Relaxed surfaces of CuTaO3 (C2/m)

Miller indices refer to the conventional cell with roughly a = 9.5 Å, b = 8.4 Å, c = 6.8 Å, beta = 91.0°. A slab's termination, or an adsorbate's site, needn't be the most stable one. Unless it was free, the lattice is the bulk crystal's, which may come from another functional.

A (001) slab with H2O added as an adsorbate (16 Cu, 2 H, 49 O and 16 Ta atoms), relaxed in r2SCAN with the first 24 atoms held:
83
Lattice="6.3935 0 0 1.397 12.7105 0 0 0 28.4238" pbc="T T F"
O 1.347 0.732 6.519
O 2.046 7.087 6.518
Cu 2.045 5.262 6.89
Cu 2.744 11.617 6.891
O 1.964 3.63 7.798
O 2.663 9.985 7.797
O 3.735 1.293 7.951
Ta 1.747 1.644 8.033
O 4.434 7.648 7.95
Ta 2.446 7.999 8.032
Cu 4.6 5.714 8.09
Cu 5.299 12.068 8.091
O 6.345 1.991 8.754
O 7.044 8.346 8.753
O 4.429 4.118 9.144
O 5.128 10.472 9.144
O 1.673 0 9.217
O 2.373 6.356 9.217
Ta 4.678 2.014 9.564
Ta 2.374 4.523 9.643
Ta 5.378 8.369 9.563
Ta 3.073 10.877 9.643
O 2.627 2.453 9.974
O 3.325 8.808 9.973
O 0.646 4.464 10.341
O 1.347 10.826 10.345
O 4.617 0.298 10.403
O 5.315 6.654 10.409
Ta 5.32 4.85 11.165
Ta 6.02 11.213 11.164
O 5.105 2.809 11.335
O 5.824 9.177 11.317
O 3.283 4.85 11.371
O 3.983 11.206 11.372
Cu 2.001 1.801 11.58
Cu 2.662 8.164 11.56
O 5.805 5.207 12.859
Cu 5.08 8.57 12.914
O 6.497 11.577 12.86
Cu 4.404 2.186 12.974
Cu 2.664 4.122 12.988
O 1.906 7.489 13.04
Cu 3.345 10.504 12.992
O 1.301 1.132 13.092
Cu 5.069 4.528 14.348
Cu 5.768 10.9 14.354
O 4.438 7.855 14.516
O 3.798 1.444 14.618
O 1.941 3.52 14.603
O 2.622 9.898 14.605
Ta 2.41 7.859 14.725
Ta 1.746 1.486 14.8
O 2.417 6.06 15.495
O 7.088 8.253 15.541
O 3.148 12.401 15.549
O 6.404 1.852 15.609
O 4.417 3.9 15.945
O 5.117 10.267 15.949
Ta 5.363 8.2 16.231
Ta 4.689 1.848 16.338
Ta 2.371 4.35 16.356
Ta 3.061 10.684 16.386
O 5.375 6.361 16.657
O 2.608 2.253 16.791
O 3.307 8.593 16.764
O 4.716 0.134 17.107
O 0.701 4.376 17.17
O 1.384 10.729 17.175
Cu 3.132 7.016 17.827
Cu 2.481 0.642 17.867
Ta 5.307 4.786 17.879
O 3.308 5.095 17.962
Ta 5.998 10.993 17.971
O 4.011 11.392 17.999
O 5.041 2.822 18.134
O 5.766 9.001 18.078
Cu 5.701 7.413 19.036
O 5.705 5.612 19.447
Cu 4.362 1.79 19.475
O 6.333 11.416 19.658
H 5.779 12.446 20.499
O 4.015 0.637 20.891
H 3.085 0.507 21.108

A (001) slab with H2O added as an adsorbate (16 Cu, 2 H, 49 O and 16 Ta atoms), relaxed in r2SCAN with the first 24 atoms held:
83
Lattice="6.3935 0 0 1.397 12.7105 0 0 0 28.4238" pbc="T T F"
O 1.347 0.732 6.519
O 2.046 7.087 6.518
Cu 2.045 5.262 6.89
Cu 2.744 11.617 6.891
O 1.964 3.63 7.798
O 2.663 9.985 7.797
O 3.735 1.293 7.951
Ta 1.747 1.644 8.033
O 4.434 7.648 7.95
Ta 2.446 7.999 8.032
Cu 4.6 5.714 8.09
Cu 5.299 12.068 8.091
O 6.345 1.991 8.754
O 7.044 8.346 8.753
O 4.429 4.118 9.144
O 5.128 10.472 9.144
O 1.673 0 9.217
O 2.373 6.356 9.217
Ta 4.678 2.014 9.564
Ta 2.374 4.523 9.643
Ta 5.378 8.369 9.563
Ta 3.073 10.877 9.643
O 2.627 2.453 9.974
O 3.325 8.808 9.973
O 0.646 4.469 10.343
O 1.347 10.826 10.342
O 4.618 0.299 10.403
O 5.312 6.655 10.41
Ta 5.319 4.853 11.165
Ta 6.022 11.213 11.165
O 5.116 2.813 11.328
O 5.829 9.177 11.317
O 3.281 4.844 11.375
O 3.986 11.207 11.37
Cu 1.999 1.782 11.584
Cu 2.683 8.167 11.565
O 5.802 5.208 12.86
Cu 5.118 8.566 12.928
O 6.511 11.583 12.856
Cu 4.392 2.213 12.952
Cu 2.639 4.117 12.986
O 1.942 7.493 13.048
Cu 3.378 10.499 12.998
O 1.316 1.092 13.108
Cu 5.074 4.528 14.354
Cu 5.804 10.895 14.354
O 4.5 7.853 14.538
O 3.772 1.491 14.58
O 1.911 3.508 14.604
O 2.668 9.898 14.62
Ta 2.464 7.874 14.727
Ta 1.735 1.466 14.817
O 2.457 6.063 15.476
O 6.387 1.806 15.628
O 7.137 8.226 15.557
O 3.21 12.413 15.646
O 4.418 3.885 15.946
O 5.181 10.257 15.958
Ta 4.652 1.818 16.308
Ta 2.375 4.375 16.332
Ta 5.417 8.175 16.274
Ta 3.112 10.675 16.408
O 5.394 6.34 16.693
O 4.544 0.02 16.838
O 2.604 2.283 16.781
O 3.363 8.561 16.766
O 0.71 4.362 17.159
O 1.421 10.75 17.171
Cu 3.165 6.991 17.832
Ta 5.31 4.712 17.888
Ta 6.008 11.032 17.91
O 3.321 5.067 17.963
O 5.064 2.738 18.143
O 5.905 9.018 18.104
O 4.05 11.085 18.084
Cu 1.978 1.343 18.234
Cu 5.784 7.403 19.023
Cu 4.917 1.119 19.065
H 3.3 12.018 19.189
O 5.722 5.589 19.419
O 6.458 11.983 19.419
O 1.471 0.124 19.572
H 1.919 12.607 19.646

A (001) slab with NH3 added as an adsorbate (16 Cu, 3 H, 1 N, 48 O and 16 Ta atoms), relaxed in r2SCAN with the first 24 atoms held:
84
Lattice="6.3935 0 0 1.397 12.7105 0 0 0 28.4238" pbc="T T F"
O 1.347 0.732 6.519
O 2.046 7.087 6.518
Cu 2.045 5.262 6.89
Cu 2.744 11.617 6.891
O 1.964 3.63 7.798
O 2.663 9.985 7.797
O 3.735 1.293 7.951
Ta 1.747 1.644 8.033
O 4.434 7.648 7.95
Ta 2.446 7.999 8.032
Cu 4.6 5.714 8.09
Cu 5.299 12.068 8.091
O 6.345 1.991 8.754
O 7.044 8.346 8.753
O 4.429 4.118 9.144
O 5.128 10.472 9.144
O 1.673 0 9.217
O 2.373 6.356 9.217
Ta 4.678 2.014 9.564
Ta 2.374 4.523 9.643
Ta 5.378 8.369 9.563
Ta 3.073 10.877 9.643
O 2.627 2.453 9.974
O 3.325 8.808 9.973
O 0.648 4.472 10.342
O 1.344 10.825 10.339
O 4.614 0.3 10.411
O 5.316 6.655 10.406
Ta 5.322 4.858 11.167
Ta 6.019 11.209 11.166
O 5.129 2.822 11.317
O 5.818 9.17 11.326
O 3.286 4.852 11.372
O 3.981 11.201 11.374
Cu 1.976 1.815 11.565
Cu 2.7 8.132 11.582
Cu 4.41 2.21 12.924
O 5.805 5.224 12.86
Cu 5.096 8.556 12.942
O 6.508 11.565 12.859
O 1.217 1.146 13.041
Cu 2.671 4.147 12.999
Cu 3.338 10.468 12.98
O 2.02 7.427 13.1
Cu 5.773 10.875 14.343
Cu 5.086 4.531 14.352
O 3.791 1.494 14.533
O 1.953 3.538 14.615
O 4.472 7.828 14.563
O 2.611 9.847 14.592
Ta 1.756 1.527 14.715
Ta 2.432 7.799 14.813
O 3.166 12.415 15.462
O 6.433 1.854 15.571
O 2.498 6.044 15.639
O 7.084 8.151 15.61
O 5.12 10.234 15.936
O 4.458 3.894 15.953
Ta 4.704 1.83 16.265
Ta 5.349 8.168 16.284
Ta 3.071 10.728 16.308
Ta 2.374 4.313 16.429
O 6.074 12.705 16.709
O 2.639 2.205 16.761
O 3.303 8.632 16.763
O 5.222 6.384 16.856
O 1.405 10.734 17.141
O 0.678 4.396 17.175
Cu 2.478 0.603 17.791
Ta 5.262 4.67 17.921
Ta 6.007 11.056 17.88
O 4.015 11.39 17.957
O 5.162 2.659 18.114
O 3.311 4.722 18.072
O 5.78 9.078 18.133
Cu 2.845 7.804 18.345
Cu 5.025 1.04 19.036
Cu 5.638 7.436 19.029
O 6.396 11.926 19.425
O 5.643 5.607 19.454
H 2.739 5.822 19.54
N 2.447 6.753 19.857
H 1.462 6.686 20.109
H 2.969 6.991 20.694

A (001) slab with NH3 added as an adsorbate (16 Cu, 3 H, 1 N, 48 O and 16 Ta atoms), relaxed in r2SCAN with the first 24 atoms held:
84
Lattice="6.3935 0 0 1.397 12.7105 0 0 0 28.4238" pbc="T T F"
O 1.347 0.732 6.519
O 2.046 7.087 6.518
Cu 2.045 5.262 6.89
Cu 2.744 11.617 6.891
O 1.964 3.63 7.798
O 2.663 9.985 7.797
O 3.735 1.293 7.951
Ta 1.747 1.644 8.033
O 4.434 7.648 7.95
Ta 2.446 7.999 8.032
Cu 4.6 5.714 8.09
Cu 5.299 12.068 8.091
O 6.345 1.991 8.754
O 7.044 8.346 8.753
O 4.429 4.118 9.144
O 5.128 10.472 9.144
O 1.673 0 9.217
O 2.373 6.356 9.217
Ta 4.678 2.014 9.564
Ta 2.374 4.523 9.643
Ta 5.378 8.369 9.563
Ta 3.073 10.877 9.643
O 2.627 2.453 9.974
O 3.325 8.808 9.973
O 0.649 4.472 10.343
O 1.345 10.824 10.343
O 4.614 0.299 10.409
O 5.316 6.654 10.404
Ta 5.322 4.858 11.166
Ta 6.019 11.209 11.164
O 5.129 2.821 11.318
O 5.818 9.169 11.326
O 3.286 4.851 11.372
O 3.98 11.199 11.375
Cu 1.98 1.813 11.566
Cu 2.699 8.138 11.584
Cu 4.411 2.212 12.928
O 5.808 5.228 12.858
Cu 5.093 8.567 12.946
O 6.504 11.566 12.858
O 1.228 1.138 13.044
Cu 2.676 4.146 13.001
Cu 3.34 10.47 12.985
O 2.018 7.447 13.109
Cu 5.099 4.538 14.355
Cu 5.776 10.887 14.352
O 3.79 1.497 14.538
O 1.956 3.545 14.62
O 4.474 7.844 14.572
O 2.615 9.864 14.604
Ta 1.753 1.533 14.719
Ta 2.435 7.813 14.821
O 3.152 12.427 15.48
O 6.426 1.87 15.556
O 2.501 6.056 15.643
O 7.087 8.168 15.62
O 5.121 10.248 15.946
O 4.469 3.902 15.956
Ta 4.705 1.834 16.268
Ta 5.351 8.179 16.294
Ta 3.074 10.738 16.323
Ta 2.384 4.323 16.428
O 4.688 -0.001 16.711
O 2.646 2.214 16.769
O 3.31 8.638 16.775
O 5.237 6.392 16.854
O 0.691 4.405 17.177
O 1.41 10.724 17.156
Cu 2.456 0.63 17.819
Ta 5.27 4.678 17.923
Ta 6.009 11.067 17.887
O 4.02 11.415 17.967
O 5.185 2.666 18.113
O 3.326 4.737 18.071
O 5.773 9.09 18.142
Cu 2.823 7.784 18.337
Cu 5.074 1.04 19.017
Cu 5.607 7.452 19.039
O 6.421 11.935 19.428
O 5.658 5.617 19.455
H 2.773 5.819 19.6
N 2.358 6.727 19.83
H 1.358 6.56 19.948
H 2.733 7.041 20.718

A (001) slab with NH3 added as an adsorbate (16 Cu, 3 H, 1 N, 48 O and 16 Ta atoms), relaxed in r2SCAN with the first 24 atoms held:
84
Lattice="6.3935 0 0 1.397 12.7105 0 0 0 28.4238" pbc="T T F"
O 1.347 0.732 6.519
O 2.046 7.087 6.518
Cu 2.045 5.262 6.89
Cu 2.744 11.617 6.891
O 1.964 3.63 7.798
O 2.663 9.985 7.797
O 3.735 1.293 7.951
Ta 1.747 1.644 8.033
O 4.434 7.648 7.95
Ta 2.446 7.999 8.032
Cu 4.6 5.714 8.09
Cu 5.299 12.068 8.091
O 6.345 1.991 8.754
O 7.044 8.346 8.753
O 4.429 4.118 9.144
O 5.128 10.472 9.144
O 1.673 0 9.217
O 2.373 6.356 9.217
Ta 4.678 2.014 9.564
Ta 2.374 4.523 9.643
Ta 5.378 8.369 9.563
Ta 3.073 10.877 9.643
O 2.627 2.453 9.974
O 3.325 8.808 9.973
O 0.648 4.472 10.343
O 1.345 10.823 10.342
O 4.614 0.299 10.409
O 5.315 6.655 10.404
Ta 5.322 4.858 11.165
Ta 6.019 11.209 11.165
O 5.129 2.821 11.318
O 5.817 9.169 11.327
O 3.286 4.851 11.372
O 3.981 11.199 11.374
Cu 1.979 1.812 11.565
Cu 2.698 8.135 11.582
Cu 4.411 2.21 12.926
O 5.807 5.227 12.858
Cu 5.091 8.565 12.946
O 6.504 11.565 12.859
O 1.227 1.14 13.043
Cu 2.675 4.146 13.001
Cu 3.339 10.468 12.983
O 2.018 7.441 13.106
Cu 5.096 4.536 14.354
Cu 5.772 10.885 14.35
O 3.79 1.494 14.536
O 1.958 3.543 14.62
O 4.471 7.84 14.571
O 2.612 9.859 14.6
Ta 1.754 1.529 14.719
Ta 2.432 7.809 14.818
O 3.149 12.422 15.475
O 6.427 1.868 15.557
O 2.497 6.054 15.645
O 7.085 8.167 15.617
O 5.116 10.244 15.943
O 4.469 3.899 15.955
Ta 4.705 1.829 16.266
Ta 5.349 8.175 16.292
Ta 3.069 10.733 16.319
Ta 2.384 4.32 16.429
O 6.081 12.705 16.707
O 2.646 2.208 16.767
O 5.242 6.387 16.85
O 3.306 8.632 16.772
O 0.69 4.396 17.177
O 1.404 10.719 17.151
Cu 2.453 0.625 17.817
Ta 5.27 4.672 17.916
Ta 6.004 11.063 17.883
O 4.015 11.411 17.963
O 5.181 2.66 18.112
O 3.326 4.736 18.071
O 5.765 9.088 18.14
Cu 2.797 7.763 18.318
Cu 5.07 1.035 19.018
Cu 5.567 7.457 19.044
O 5.657 5.619 19.448
O 6.415 11.93 19.425
H 2.82 5.845 19.675
H 1.306 6.437 19.803
N 2.292 6.712 19.802
H 2.506 7.103 20.713

A (001) slab (16 Cu, 48 O and 16 Ta atoms), relaxed in r2SCAN with the first 24 atoms held:
80
Lattice="6.3935 0 0 1.397 12.7105 0 0 0 28.4238" pbc="T T F"
O 1.347 0.732 6.519
O 2.046 7.087 6.518
Cu 2.045 5.262 6.89
Cu 2.744 11.617 6.891
O 1.964 3.63 7.798
O 2.663 9.985 7.797
O 3.735 1.293 7.951
Ta 1.747 1.644 8.033
O 4.434 7.648 7.95
Ta 2.446 7.999 8.032
Cu 4.6 5.714 8.09
Cu 5.299 12.068 8.091
O 6.345 1.991 8.754
O 7.044 8.346 8.753
O 4.429 4.118 9.144
O 5.128 10.472 9.144
O 1.673 0 9.217
O 2.373 6.356 9.217
Ta 4.678 2.014 9.564
Ta 2.374 4.523 9.643
Ta 5.378 8.369 9.563
Ta 3.073 10.877 9.643
O 2.627 2.453 9.974
O 3.325 8.808 9.973
O 0.648 4.47 10.346
O 1.347 10.825 10.346
O 4.617 0.299 10.408
O 5.315 6.655 10.408
Ta 5.32 4.855 11.167
Ta 6.02 11.21 11.167
O 5.12 2.817 11.324
O 5.819 9.172 11.324
O 3.283 4.848 11.372
O 3.982 11.203 11.372
Cu 1.982 1.797 11.568
Cu 2.681 8.152 11.567
Cu 4.399 2.204 12.939
O 5.797 5.213 12.863
Cu 5.098 8.559 12.939
O 6.497 11.568 12.863
Cu 2.658 4.123 12.988
Cu 3.357 10.478 12.988
O 1.258 1.117 13.064
O 1.957 7.471 13.063
Cu 5.073 4.532 14.36
Cu 5.772 10.887 14.359
O 3.773 1.479 14.555
O 1.937 3.512 14.603
O 4.471 7.834 14.554
O 2.635 9.867 14.603
Ta 1.735 1.474 14.761
Ta 2.433 7.829 14.76
O 2.439 6.03 15.52
O 3.138 12.385 15.52
O 6.407 1.86 15.581
O 7.106 8.215 15.58
O 4.429 3.877 15.954
O 5.127 10.232 15.953
Ta 4.681 1.806 16.283
Ta 5.379 8.161 16.282
Ta 2.377 4.315 16.363
Ta 3.076 10.67 16.363
O 5.384 6.329 16.712
O 6.082 12.683 16.712
O 2.628 2.21 16.783
O 3.327 8.565 16.783
O 0.711 4.337 17.174
O 1.409 10.692 17.173
Cu 2.457 0.614 17.836
Cu 3.157 6.97 17.837
Ta 5.309 4.684 17.895
Ta 6.008 11.039 17.896
O 3.322 5.035 17.977
O 4.02 11.39 17.977
O 5.091 2.699 18.132
O 5.79 9.054 18.132
Cu 5.01 1.066 19.037
Cu 5.707 7.421 19.037
O 5.708 5.596 19.41
O 6.407 11.952 19.41
